Relaxed crystal structures

LiPdSb (F-43m), relaxed in r2SCAN:
{"group": "F-43m", "cell": {"a": 6.149}, "sites": [["Pd", "4a", 0, 0, 0], ["Li", "4c", 0.25, 0.25, 0.25], ["Sb", "4d", 0.75, 0.75, 0.75]]}

MgPdSn (F-43m), relaxed in PBEsol:
{"group": "F-43m", "cell": {"a": 6.273}, "sites": [["Pd", "4a", 0, 0, 0], ["Mg", "4c", 0.25, 0.25, 0.25], ["Sn", "4d", 0.75, 0.75, 0.75]]}

MgPdPb (F-43m), relaxed in r2SCAN:
{"group": "F-43m", "cell": {"a": 6.434}, "sites": [["Pd", "4a", 0, 0, 0], ["Mg", "4c", 0.25, 0.25, 0.25], ["Pb", "4d", 0.75, 0.75, 0.75]]}

NaPdSb (F-43m), relaxed in r2SCAN:
{"group": "F-43m", "cell": {"a": 6.415}, "sites": [["Pd", "4a", 0, 0, 0], ["Na", "4c", 0.25, 0.25, 0.25], ["Sb", "4d", 0.75, 0.75, 0.75]]}

MgPdSn (P-62m), relaxed in r2SCAN:
{"group": "P-62m", "cell": {"a": 7.633, "c": 3.368}, "sites": [["Mg", "3g", 0.6185, 0, 0.5], ["Sn", "3f", 0.2863, 0, 0], ["Pd", "2c", "1/3", "2/3", 0], ["Pd", "1b", 0, 0, 0.5]]}

MgPdSn (P63mc), relaxed in r2SCAN:
{"group": "P6_3mc", "cell": {"a": 4.578, "c": 6.493}, "sites": [["Mg", "2a", 0, 0, 0.25], ["Pd", "2b", "1/3", "2/3", 0.0696], ["Sn", "2b", "1/3", "2/3", 0.493]]}
